Relaxed structures from a DFT study of interstitial H at the triple Shockley stacking fault (5,3) on (0001) in SiC (P63mc); 4H polytype

They can include metastable forms, forms that only their symmetry keeps from distorting, and reference structures, such as a clean host or a free molecule. Many lattices were held, and may come from another functional. Learned potentials proposed many of the starting structures, and made any amorphous part.

A periodic cell with the fault and a point defect at one site (144 C, 1 H and 144 Si atoms, charge +1), relaxed in r2SCAN:
289
Lattice="9.2277 -5.3276 0 0 10.6552 0 -1.538 -0.8879 30.1988" pbc="T T T"
Si 4.613 -2.664 0.011
Si 7.689 -2.665 0.011
Si -0.001 -0.001 0.011
Si 3.075 -0.001 0.01
Si 6.151 -0.001 0.01
Si 1.537 2.663 0.01
Si 4.613 2.663 0.01
Si 7.689 2.663 0.011
Si -0.001 5.327 0.01
Si 3.075 5.327 0.011
Si 6.151 5.327 0.01
Si 1.537 7.991 0.011
C 4.613 -2.665 1.9
C 7.689 -2.665 1.899
C -0.001 -0.001 1.899
C 3.075 -0.001 1.899
C 6.151 -0.001 1.899
C 1.537 2.663 1.899
C 4.613 2.663 1.899
C 7.689 2.663 1.899
C -0.001 5.327 1.899
C 3.075 5.327 1.899
C 6.151 5.327 1.899
C 1.537 7.991 1.899
Si 6.15 -3.553 2.525
Si 1.537 -0.889 2.525
Si 4.613 -0.889 2.525
Si 7.688 -0.889 2.525
Si -0.001 1.775 2.525
Si 3.075 1.775 2.525
Si 6.151 1.775 2.525
Si 1.537 4.439 2.525
Si 4.613 4.439 2.525
Si 7.688 4.439 2.525
Si -0.001 7.102 2.525
Si 3.075 7.103 2.525
C 6.15 -3.554 4.409
C 1.536 -0.89 4.41
C 4.612 -0.89 4.41
C 7.687 -0.89 4.41
C -0.002 1.774 4.41
C 3.074 1.774 4.41
C 6.15 1.774 4.409
C 1.536 4.438 4.41
C 4.612 4.438 4.409
C 7.687 4.438 4.41
C -0.002 7.102 4.41
C 3.074 7.102 4.41
Si 7.687 -4.442 5.04
Si 3.073 -1.778 5.04
Si 6.149 -1.778 5.04
Si 1.535 0.886 5.04
Si 4.611 0.886 5.04
Si 7.687 0.886 5.04
Si -0.003 3.55 5.04
Si 3.073 3.55 5.04
Si 6.149 3.55 5.04
Si 1.535 6.213 5.04
Si 4.611 6.214 5.04
Si -0.002 8.877 5.04
C 7.686 -4.443 6.933
C 3.073 -1.779 6.933
C 6.148 -1.779 6.933
C 1.535 0.885 6.933
C 4.61 0.885 6.933
C 7.686 0.885 6.933
C -0.003 3.549 6.933
C 3.073 3.548 6.933
C 6.148 3.549 6.933
C 1.535 6.212 6.933
C 4.611 6.212 6.933
C -0.003 8.876 6.933
Si 6.148 -3.555 7.554
Si 1.535 -0.891 7.554
Si 4.61 -0.891 7.554
Si 7.686 -0.891 7.554
Si -0.004 1.773 7.554
Si 3.072 1.772 7.555
Si 6.148 1.773 7.554
Si 1.535 4.436 7.554
Si 4.61 4.436 7.554
Si 7.686 4.436 7.554
Si -0.003 7.1 7.554
Si 3.073 7.1 7.555
C 6.148 -3.555 9.444
C 1.534 -0.892 9.444
C 4.61 -0.892 9.444
C 7.686 -0.891 9.444
C -0.004 1.773 9.444
C 3.072 1.772 9.444
C 6.148 1.772 9.444
C 1.534 4.436 9.444
C 4.61 4.436 9.444
C 7.686 4.436 9.444
C -0.004 7.1 9.444
C 3.072 7.1 9.444
Si 4.61 -2.667 10.066
Si 7.686 -2.667 10.065
Si -0.004 -0.003 10.065
Si 3.072 -0.003 10.066
Si 6.148 -0.003 10.066
Si 1.534 2.661 10.066
Si 4.609 2.66 10.066
Si 7.686 2.66 10.065
Si -0.004 5.324 10.066
Si 3.072 5.324 10.066
Si 6.148 5.324 10.065
Si 1.534 7.988 10.066
C 4.61 -2.668 11.958
C 7.686 -2.667 11.958
C -0.004 -0.004 11.958
C 3.072 -0.004 11.959
C 6.147 -0.004 11.959
C 1.534 2.66 11.959
C 4.608 2.66 11.958
C 7.685 2.66 11.957
C -0.004 5.325 11.958
C 3.072 5.324 11.959
C 6.147 5.323 11.957
C 1.534 7.987 11.958
Si 7.685 -4.443 12.575
Si 3.073 -1.78 12.577
Si 6.148 -1.779 12.578
Si 1.534 0.884 12.577
Si 4.609 0.884 12.579
Si 7.685 0.884 12.578
Si -0.004 3.549 12.577
Si 3.071 3.548 12.579
Si 6.146 3.547 12.575
Si 1.534 6.212 12.578
Si 4.61 6.211 12.578
Si -0.004 8.875 12.575
C 7.685 -4.444 14.47
C 3.074 -1.781 14.471
C 6.148 -1.78 14.473
C 1.534 0.884 14.473
C 4.609 0.884 14.475
C 7.685 0.885 14.472
C -0.004 3.55 14.472
C 3.072 3.547 14.475
C 6.144 3.546 14.469
C 1.534 6.212 14.473
C 4.61 6.211 14.472
C -0.005 8.874 14.47
Si 6.147 -3.555 15.09
Si 1.537 -0.896 15.082
Si 4.611 -0.892 15.092
Si 7.685 -0.89 15.091
Si -0.005 1.775 15.082
Si 3.072 1.772 15.093
Si 6.148 1.772 15.092
Si 1.534 4.437 15.092
Si 4.609 4.436 15.092
Si 7.68 4.433 15.076
Si -0.004 7.098 15.09
Si 3.073 7.098 15.091
C 6.147 -3.556 16.986
C 1.533 -0.898 16.98
C 4.61 -0.893 16.987
C 7.685 -0.89 16.985
C -0.009 1.771 16.982
C 3.069 1.771 16.992
C 6.147 1.773 16.987
C 1.533 4.436 16.988
C 4.61 4.435 16.987
C 7.672 4.428 16.972
C -0.005 7.099 16.986
C 3.073 7.098 16.985
Si -0.023 -0.019 17.531
Si 4.609 -2.668 17.613
Si 7.68 -2.663 17.605
Si 3.074 -0.008 17.608
Si 6.147 -0.001 17.612
Si 1.531 2.665 17.608
Si 4.61 2.66 17.614
Si 7.686 2.657 17.608
Si -0.005 5.324 17.613
Si 3.074 5.322 17.612
Si 6.145 5.326 17.608
Si 1.536 7.979 17.605
H 0.97 0.605 19.368
C 4.61 -2.665 19.51
C 7.661 -2.645 19.506
C 0.036 0.01 19.467
C 3.066 -0.012 19.516
C 6.149 0.011 19.509
C 1.522 2.66 19.518
C 4.611 2.662 19.51
C 7.704 2.682 19.509
C -0.003 5.324 19.51
C 3.084 5.319 19.509
C 6.171 5.331 19.509
C 1.541 7.956 19.506
Si 6.138 -3.549 20.144
Si 4.621 -0.889 20.142
Si 7.68 -0.868 20.143
Si 6.151 1.784 20.141
Si 1.541 4.448 20.143
Si 4.619 4.434 20.141
Si -0.002 7.091 20.144
Si 3.088 7.085 20.142
Si 1.602 -0.989 20.183
Si 3.081 1.777 20.151
Si -0.057 1.892 20.193
Si 7.673 4.434 20.163
C 6.15 -3.551 22.025
C 1.538 -0.897 22.034
C 4.615 -0.888 22.025
C 7.688 -0.886 22.025
C -0.007 1.779 22.038
C 3.076 1.775 22.027
C 6.154 1.779 22.023
C 1.539 4.44 22.025
C 4.617 4.439 22.023
C 7.702 4.447 22.024
C 0 7.101 22.025
C 3.078 7.1 22.025
Si 7.68 -4.435 22.669
Si 3.087 -1.784 22.668
Si 6.152 -1.775 22.661
Si 1.543 0.889 22.659
Si 4.617 0.888 22.659
Si 7.689 0.889 22.661
Si -0.001 3.567 22.67
Si 3.077 3.553 22.66
Si 6.15 3.551 22.659
Si 1.539 6.215 22.661
Si 4.614 6.213 22.661
Si 0 8.87 22.668
C 7.689 -4.439 24.542
C 3.077 -1.777 24.542
C 6.152 -1.776 24.539
C 1.537 0.887 24.535
C 4.615 0.888 24.538
C 7.69 0.888 24.54
C 0 3.553 24.543
C 3.077 3.552 24.538
C 6.155 3.553 24.537
C 1.538 6.215 24.539
C 4.614 6.215 24.54
C 0 8.879 24.541
Si 4.616 -2.665 25.179
Si 7.689 -2.662 25.18
Si 0 0 25.178
Si 3.078 0 25.177
Si 6.152 0 25.178
Si 1.539 2.664 25.177
Si 4.615 2.664 25.176
Si 7.69 2.663 25.179
Si 0 5.33 25.18
Si 3.076 5.327 25.178
Si 6.151 5.327 25.179
Si 1.539 7.99 25.179
C 4.614 -2.664 27.064
C 7.69 -2.664 27.064
C 0 0 27.063
C 3.076 0 27.062
C 6.152 0 27.063
C 1.538 2.663 27.062
C 4.615 2.664 27.062
C 7.69 2.664 27.064
C 0 5.328 27.064
C 3.076 5.327 27.064
C 6.152 5.327 27.064
C 1.538 7.991 27.064
Si 7.69 -4.44 27.694
Si 3.076 -1.776 27.694
Si 6.152 -1.776 27.694
Si 1.538 0.888 27.694
Si 4.614 0.888 27.693
Si 7.689 0.888 27.694
Si 0 3.552 27.694
Si 3.076 3.551 27.693
Si 6.152 3.552 27.694
Si 1.538 6.215 27.694
Si 4.613 6.215 27.694
Si 0 8.879 27.694
C 7.689 -4.44 29.574
C 3.075 -1.776 29.574
C 6.151 -1.776 29.575
C 1.537 0.887 29.574
C 4.613 0.887 29.574
C 7.689 0.887 29.575
C 0 3.551 29.574
C 3.075 3.551 29.574
C 6.151 3.551 29.574
C 1.537 6.215 29.575
C 4.613 6.215 29.575
C -0.001 8.879 29.574

A periodic cell with the fault and a point defect at one site (144 C, 1 H and 144 Si atoms, charge +1), relaxed in r2SCAN:
289
Lattice="9.2277 -5.3276 0 0 10.6552 0 -1.538 -0.8879 30.1988" pbc="T T T"
Si 7.682 -2.655 0.01
Si 3.029 -0.159 0.005
Si 6.144 0.004 0.012
Si 9.216 0.001 0.01
Si 1.492 2.69 0.03
Si 7.702 2.669 0.009
Si 4.73 2.784 0.006
Si 3.064 5.339 0.013
Si 9.212 5.332 0.013
Si 6.166 5.353 0.01
Si 1.523 7.966 0.01
Si 4.615 7.978 0.009
H 3.584 1.488 0.31
C 4.612 -2.663 1.897
C 7.686 -2.66 1.899
C -0.005 0.002 1.9
C 3.068 -0.006 1.886
C 6.145 0.004 1.898
C 1.534 2.666 1.906
C 4.616 2.674 1.886
C 7.689 2.666 1.897
C -0.005 5.329 1.899
C 3.072 5.331 1.899
C 6.15 5.333 1.898
C 1.533 7.991 1.898
Si 6.15 -3.548 2.533
Si 1.524 -0.892 2.536
Si 4.615 -0.892 2.532
Si 7.687 -0.886 2.531
Si -0.009 1.777 2.535
Si 3.067 1.781 2.543
Si 6.156 1.777 2.532
Si 1.533 4.447 2.535
Si 7.686 4.442 2.532
Si 4.611 4.455 2.536
Si -0.004 7.103 2.533
Si 3.073 7.106 2.532
C 6.149 -3.549 4.411
C 1.535 -0.886 4.411
C 4.61 -0.886 4.409
C 7.686 -0.885 4.41
C -0.003 1.778 4.412
C 3.076 1.776 4.41
C 6.148 1.779 4.409
C 1.535 4.442 4.412
C 4.611 4.442 4.411
C 7.687 4.442 4.411
C -0.003 7.105 4.411
C 3.073 7.106 4.411
Si 3.073 -1.775 5.05
Si 6.149 -1.774 5.049
Si 1.533 0.889 5.05
Si 4.614 0.888 5.05
Si 7.687 0.89 5.049
Si -0.004 3.554 5.05
Si 3.073 3.556 5.05
Si 6.15 3.554 5.05
Si 4.611 6.219 5.05
Si -0.004 8.881 5.05
Si 7.686 -4.438 5.05
Si 1.535 6.218 5.05
C 7.687 -4.438 6.935
C 3.073 -1.774 6.935
C 6.148 -1.774 6.935
C 1.536 0.889 6.934
C 4.611 0.889 6.934
C 7.687 0.89 6.935
C -0.003 3.553 6.935
C 3.073 3.552 6.934
C 6.149 3.553 6.935
C 1.535 6.217 6.936
C 4.611 6.217 6.935
C -0.003 8.881 6.935
Si 6.149 -3.55 7.566
Si 1.535 -0.887 7.566
Si 4.611 -0.887 7.566
Si 7.687 -0.886 7.566
Si -0.003 1.777 7.565
Si 3.074 1.777 7.566
Si 6.15 1.777 7.566
Si 1.535 4.441 7.566
Si 4.611 4.441 7.566
Si 7.687 4.441 7.566
Si -0.003 7.105 7.566
Si 3.073 7.105 7.566
C 6.15 -3.551 9.447
C 1.536 -0.887 9.447
C 4.612 -0.887 9.447
C 7.688 -0.887 9.447
C -0.001 1.776 9.447
C 3.074 1.776 9.447
C 6.15 1.776 9.447
C 1.536 4.44 9.447
C 4.612 4.44 9.447
C 7.688 4.44 9.447
C -0.002 7.104 9.447
C 3.074 7.104 9.447
Si 4.613 -2.663 10.078
Si 7.688 -2.663 10.077
Si -0.001 0 10.077
Si 3.075 0 10.078
Si 6.15 0 10.078
Si 1.537 2.664 10.077
Si 4.613 2.664 10.078
Si 7.688 2.664 10.078
Si -0.001 5.328 10.077
Si 3.075 5.328 10.077
Si 6.15 5.328 10.077
Si 1.537 7.992 10.077
C 4.613 -2.664 11.962
C 7.689 -2.664 11.961
C -0.001 0 11.962
C 3.075 0 11.962
C 6.151 0 11.962
C 1.537 2.664 11.961
C 4.613 2.664 11.962
C 7.689 2.664 11.962
C -0.001 5.327 11.962
C 3.075 5.327 11.962
C 6.151 5.327 11.962
C 1.537 7.991 11.962
Si 7.689 -4.44 12.59
Si 3.075 -1.776 12.59
Si 6.151 -1.776 12.59
Si 1.538 0.888 12.59
Si 4.613 0.888 12.59
Si 7.689 0.888 12.59
Si 0 3.551 12.59
Si 3.076 3.551 12.59
Si 6.151 3.551 12.59
Si 1.538 6.215 12.59
Si 4.614 6.215 12.59
Si 0 8.879 12.59
C 7.69 -4.441 14.476
C 3.076 -1.777 14.476
C 6.152 -1.777 14.476
C 1.538 0.887 14.476
C 4.614 0.887 14.476
C 7.69 0.887 14.476
C 0 3.551 14.476
C 3.076 3.551 14.476
C 6.152 3.551 14.476
C 1.538 6.215 14.476
C 4.614 6.215 14.476
C 0 8.879 14.476
Si 6.152 -3.553 15.101
Si 1.538 -0.889 15.101
Si 4.614 -0.889 15.101
Si 7.69 -0.889 15.101
Si 0 1.775 15.101
Si 3.076 1.775 15.101
Si 6.152 1.775 15.101
Si 1.538 4.439 15.101
Si 4.614 4.439 15.101
Si 7.69 4.439 15.101
Si 0 7.103 15.101
Si 3.076 7.102 15.101
C 6.153 -3.553 16.989
C 1.539 -0.889 16.989
C 4.615 -0.889 16.989
C 7.691 -0.889 16.989
C 0.001 1.774 16.989
C 3.077 1.774 16.989
C 6.153 1.774 16.989
C 1.539 4.438 16.989
C 4.615 4.438 16.989
C 7.691 4.438 16.989
C 0.001 7.102 16.989
C 3.077 7.102 16.989
Si 4.615 -2.666 17.617
Si 7.691 -2.666 17.617
Si 0.001 -0.001 17.617
Si 3.077 -0.002 17.617
Si 6.153 -0.002 17.617
Si 1.539 2.662 17.617
Si 4.615 2.662 17.617
Si 7.691 2.662 17.617
Si 0.001 5.326 17.617
Si 3.077 5.326 17.617
Si 6.153 5.326 17.617
Si 1.539 7.99 17.617
C 4.616 -2.666 19.512
C 7.692 -2.666 19.513
C 0.002 -0.002 19.512
C 3.078 -0.002 19.512
C 6.154 -0.002 19.512
C 1.54 2.662 19.512
C 4.615 2.661 19.512
C 7.691 2.662 19.512
C 0.002 5.326 19.513
C 3.077 5.325 19.512
C 6.153 5.325 19.513
C 1.54 7.989 19.512
Si 6.154 -3.554 20.132
Si 1.539 -0.89 20.132
Si 4.616 -0.891 20.131
Si 7.692 -0.891 20.132
Si 0.002 1.773 20.132
Si 3.077 1.773 20.132
Si 6.154 1.773 20.131
Si 1.539 4.437 20.132
Si 4.615 4.437 20.132
Si 7.691 4.437 20.132
Si 0.001 7.102 20.132
Si 3.078 7.101 20.131
C 6.154 -3.555 22.024
C 1.539 -0.891 22.024
C 4.616 -0.891 22.023
C 7.692 -0.891 22.024
C 0.002 1.773 22.025
C 3.077 1.773 22.024
C 6.153 1.773 22.023
C 1.539 4.437 22.024
C 4.614 4.436 22.024
C 7.691 4.437 22.024
C 0.001 7.102 22.024
C 3.077 7.1 22.023
Si 7.692 -4.443 22.645
Si 3.078 -1.779 22.642
Si 6.154 -1.779 22.643
Si 1.54 0.885 22.644
Si 4.616 0.885 22.642
Si 7.692 0.885 22.643
Si 0.002 3.548 22.645
Si 3.076 3.549 22.644
Si 6.153 3.549 22.642
Si 1.539 6.213 22.642
Si 4.616 6.212 22.642
Si 0.001 8.877 22.644
C 7.694 -4.443 24.541
C 3.078 -1.78 24.536
C 6.154 -1.779 24.536
C 1.541 0.884 24.541
C 4.617 0.886 24.536
C 7.692 0.884 24.535
C 0.003 3.547 24.541
C 3.076 3.549 24.54
C 6.153 3.55 24.535
C 1.539 6.213 24.535
C 4.617 6.213 24.535
C 0.001 8.878 24.54
Si 4.617 -2.667 25.158
Si 7.691 -2.666 25.163
Si 0.003 -0.002 25.164
Si 3.082 -0.005 25.154
Si 6.155 -0.003 25.158
Si 1.54 2.659 25.164
Si 4.617 2.662 25.158
Si 7.689 2.66 25.157
Si 0.002 5.324 25.161
Si 3.078 5.328 25.157
Si 6.154 5.325 25.161
Si 1.539 7.987 25.158
C 4.617 -2.667 27.057
C 7.69 -2.665 27.063
C 0.011 -0.001 27.077
C 3.092 -0.011 27.059
C 6.155 -0.003 27.057
C 1.543 2.653 27.077
C 4.616 2.665 27.057
C 7.687 2.659 27.055
C 0.003 5.322 27.06
C 3.078 5.331 27.055
C 6.157 5.326 27.06
C 1.537 7.987 27.057
Si 1.569 0.869 27.649
Si 7.69 -4.437 27.683
Si 3.079 -1.789 27.669
Si 6.151 -1.777 27.68
Si 4.626 0.89 27.669
Si 7.691 0.883 27.676
Si -0.003 3.548 27.684
Si 3.083 3.561 27.665
Si 6.154 3.552 27.678
Si 1.538 6.212 27.678
Si 4.618 6.215 27.676
Si -0.006 8.867 27.665
C 7.683 -4.437 29.574
C 3.068 -1.783 29.563
C 6.141 -1.77 29.571
C 1.511 0.901 29.582
C 4.617 0.897 29.563
C 7.683 0.881 29.567
C -0.006 3.555 29.574
C 3.08 3.599 29.556
C 6.148 3.555 29.57
C 1.533 6.217 29.57
C 4.616 6.225 29.567
C -0.04 8.851 29.556

A periodic cell with the fault and a point defect at one site (144 C, 1 H and 144 Si atoms, charge +1), relaxed in r2SCAN:
289
Lattice="9.2277 -5.3276 0 0 10.6552 0 -1.538 -0.8879 30.1988" pbc="T T T"
Si 9.224 -5.327 0.015
Si 4.613 -2.663 0.012
Si 7.682 -2.66 0.015
Si 6.16 0.001 0.015
Si 7.702 2.667 0.015
Si -0.001 5.335 0.014
Si 3.078 5.331 0.021
Si 6.157 5.335 0.014
Si 1.543 7.992 0.012
Si 1.472 2.686 0.076
Si 4.684 2.686 0.075
C 4.615 -2.654 1.899
C 7.691 -2.658 1.903
C 0.001 0.007 1.902
C 3.079 0.024 1.875
C 6.157 0.007 1.902
C 1.531 2.674 1.932
C 4.628 2.674 1.931
C 7.695 2.67 1.903
C 0.004 5.336 1.903
C 3.079 5.333 1.907
C 6.154 5.336 1.903
C 1.543 8.001 1.899
Si 6.153 -3.543 2.535
Si 1.539 -0.878 2.527
Si 4.619 -0.878 2.527
Si 7.694 -0.882 2.536
Si -0.009 1.778 2.548
Si 3.079 1.787 2.542
Si 6.166 1.778 2.548
Si 7.692 4.446 2.535
Si 1.538 4.456 2.547
Si 4.62 4.456 2.547
Si 0.005 7.112 2.535
Si 3.079 7.112 2.535
C 6.153 -3.545 4.414
C 1.544 -0.879 4.407
C 4.614 -0.879 4.407
C 7.693 -0.882 4.415
C 0 1.78 4.421
C 3.079 1.782 4.416
C 6.158 1.781 4.421
C 1.54 4.448 4.421
C 4.618 4.448 4.421
C 7.692 4.446 4.414
C 0.005 7.11 4.414
C 3.079 7.111 4.414
Si 3.079 -1.769 5.049
Si 6.153 -1.769 5.049
Si 0.004 8.886 5.049
Si 7.689 -4.435 5.055
Si 1.54 0.893 5.053
Si 4.618 0.893 5.053
Si 7.696 0.893 5.055
Si 0.001 3.558 5.055
Si 3.079 3.559 5.055
Si 6.156 3.558 5.055
Si 1.541 6.224 5.055
Si 4.616 6.224 5.055
C 7.69 -4.435 6.94
C 3.078 -1.771 6.936
C 6.153 -1.771 6.937
C 1.54 0.892 6.939
C 4.616 0.892 6.939
C 7.693 0.892 6.94
C 0.001 3.556 6.94
C 3.078 3.556 6.94
C 6.154 3.556 6.94
C 1.54 6.221 6.94
C 4.615 6.221 6.94
C 0.003 8.885 6.936
Si 6.153 -3.547 7.568
Si 1.54 -0.884 7.568
Si 4.615 -0.884 7.568
Si 7.691 -0.884 7.568
Si 0.001 1.78 7.568
Si 3.078 1.78 7.569
Si 6.154 1.78 7.569
Si 1.54 4.444 7.569
Si 4.616 4.444 7.569
Si 7.692 4.444 7.568
Si 0.003 7.109 7.568
Si 3.078 7.109 7.568
C 1.539 -0.886 9.45
C 4.615 -0.886 9.45
C 6.153 -3.549 9.45
C 7.691 -0.886 9.45
C 0.001 1.778 9.45
C 3.077 1.778 9.45
C 6.153 1.778 9.45
C 1.539 4.442 9.451
C 4.615 4.442 9.451
C 7.691 4.442 9.45
C 0.001 7.106 9.45
C 3.077 7.106 9.45
Si 4.615 -2.662 10.079
Si 7.691 -2.662 10.079
Si 0.001 0.002 10.079
Si 3.077 0.002 10.079
Si 6.153 0.002 10.079
Si 1.539 2.666 10.079
Si 4.615 2.666 10.079
Si 7.691 2.666 10.079
Si 0.001 5.33 10.079
Si 3.077 5.33 10.079
Si 6.153 5.33 10.079
Si 1.539 7.994 10.079
C 4.615 -2.664 11.964
C 7.691 -2.664 11.964
C 0.001 0 11.964
C 3.077 0 11.964
C 6.153 0 11.964
C 1.539 2.664 11.964
C 4.615 2.664 11.964
C 7.69 2.664 11.964
C 0.001 5.328 11.964
C 3.077 5.328 11.964
C 6.153 5.328 11.964
C 1.539 7.992 11.964
Si 7.691 -4.44 12.59
Si 3.077 -1.776 12.59
Si 6.153 -1.776 12.59
Si 1.539 0.888 12.59
Si 4.615 0.888 12.59
Si 7.69 0.888 12.59
Si 0.001 3.552 12.59
Si 3.077 3.552 12.59
Si 6.153 3.552 12.59
Si 1.539 6.215 12.59
Si 4.615 6.215 12.59
Si 0.001 8.879 12.59
C 7.691 -4.442 14.477
C 3.077 -1.778 14.477
C 6.153 -1.778 14.477
C 1.539 0.886 14.477
C 4.615 0.886 14.477
C 7.691 0.886 14.477
C 0.001 3.55 14.477
C 3.077 3.55 14.477
C 6.153 3.55 14.477
C 1.539 6.213 14.477
C 4.615 6.213 14.477
C 0.001 8.877 14.477
Si 6.153 -3.554 15.101
Si 1.539 -0.89 15.101
Si 4.615 -0.89 15.101
Si 7.691 -0.89 15.101
Si 0.001 1.773 15.101
Si 3.077 1.774 15.101
Si 6.153 1.774 15.101
Si 1.539 4.437 15.101
Si 4.615 4.437 15.101
Si 7.691 4.437 15.101
Si 0.001 7.101 15.101
Si 3.077 7.101 15.101
C 6.153 -3.556 16.989
C 1.539 -0.892 16.989
C 4.615 -0.892 16.989
C 7.691 -0.892 16.989
C 0.001 1.772 16.989
C 3.077 1.772 16.989
C 6.153 1.772 16.989
C 1.539 4.436 16.989
C 4.615 4.436 16.989
C 7.691 4.436 16.989
C 0.001 7.099 16.989
C 3.077 7.099 16.989
Si 4.615 -2.668 17.616
Si 7.691 -2.668 17.616
Si 0.001 -0.004 17.616
Si 3.077 -0.004 17.616
Si 6.153 -0.004 17.616
Si 1.539 2.659 17.616
Si 4.615 2.659 17.616
Si 7.691 2.659 17.616
Si 0.001 5.323 17.616
Si 3.077 5.323 17.616
Si 6.153 5.323 17.616
Si 1.539 7.987 17.616
C 4.614 -2.67 19.511
C 7.69 -2.67 19.512
C 0.001 -0.007 19.511
C 3.077 -0.007 19.511
C 6.153 -0.006 19.511
C 1.539 2.657 19.511
C 4.615 2.657 19.512
C 7.691 2.657 19.511
C 0.001 5.321 19.511
C 3.077 5.321 19.511
C 6.152 5.321 19.511
C 1.539 7.984 19.511
Si 6.152 -3.559 20.129
Si 1.538 -0.895 20.128
Si 4.615 -0.895 20.129
Si 7.69 -0.895 20.129
Si 0 1.769 20.129
Si 3.076 1.769 20.129
Si 6.153 1.769 20.129
Si 1.538 4.433 20.129
Si 4.614 4.433 20.129
Si 7.69 4.433 20.129
Si 0 7.096 20.129
Si 3.076 7.096 20.129
C 6.15 -3.56 22.021
C 1.538 -0.898 22.021
C 4.614 -0.897 22.021
C 7.689 -0.897 22.022
C 0 1.767 22.022
C 3.076 1.767 22.022
C 6.153 1.767 22.021
C 1.538 4.43 22.022
C 4.614 4.431 22.022
C 7.689 4.431 22.021
C 0 7.093 22.021
C 3.076 7.093 22.021
Si 7.687 -4.448 22.638
Si 3.077 -1.788 22.637
Si 6.152 -1.785 22.642
Si 1.538 0.878 22.636
Si 4.616 0.879 22.638
Si 7.69 0.878 22.642
Si -0.001 3.544 22.639
Si 3.077 3.544 22.639
Si 6.152 3.543 22.642
Si 1.538 6.206 22.641
Si 4.614 6.206 22.642
Si -0.001 8.868 22.637
C 7.686 -4.448 24.532
C 3.078 -1.79 24.531
C 6.152 -1.785 24.536
C 1.538 0.876 24.538
C 4.619 0.88 24.532
C 7.69 0.877 24.536
C -0.002 3.543 24.534
C 3.078 3.543 24.534
C 6.152 3.542 24.536
C 1.538 6.205 24.535
C 4.614 6.205 24.536
C -0.001 8.865 24.53
Si -0.013 -0.018 25.135
Si 3.09 -0.018 25.135
Si 1.538 2.663 25.141
Si 4.617 -2.676 25.16
Si 7.688 -2.673 25.16
Si 6.155 -0.01 25.162
Si 4.616 2.655 25.16
Si 7.688 2.651 25.16
Si 0 5.319 25.162
Si 3.077 5.319 25.162
Si 6.15 5.317 25.163
Si 1.539 7.979 25.158
C -0.019 -0.025 27.045
C 3.098 -0.025 27.045
C 4.617 -2.676 27.058
C 7.688 -2.672 27.059
C 6.152 -0.008 27.062
C 1.539 2.646 27.054
C 4.618 2.656 27.059
C 7.689 2.652 27.058
C 0.002 5.316 27.062
C 3.076 5.316 27.062
C 6.155 5.32 27.062
C 1.539 7.98 27.057
Si 1.54 0.823 27.484
Si 7.682 -4.44 27.687
Si 3.082 -1.801 27.678
Si 6.15 -1.782 27.686
Si 4.625 0.888 27.688
Si 7.691 0.879 27.685
Si -0.012 3.546 27.683
Si 3.091 3.546 27.683
Si 6.156 3.545 27.686
Si 1.539 6.204 27.686
Si 4.615 6.207 27.685
Si -0.003 8.854 27.678
H 1.533 1.803 28.914
C 7.686 -4.44 29.577
C 3.078 -1.766 29.564
C 6.154 -1.775 29.574
C 1.54 0.944 29.624
C 4.622 0.887 29.577
C 7.696 0.891 29.572
C 0 3.545 29.579
C 3.08 3.546 29.579
C 6.154 3.553 29.574
C 1.54 6.214 29.573
C 4.612 6.219 29.572
C 0.002 8.889 29.564
Si 1.54 -0.91 30.189
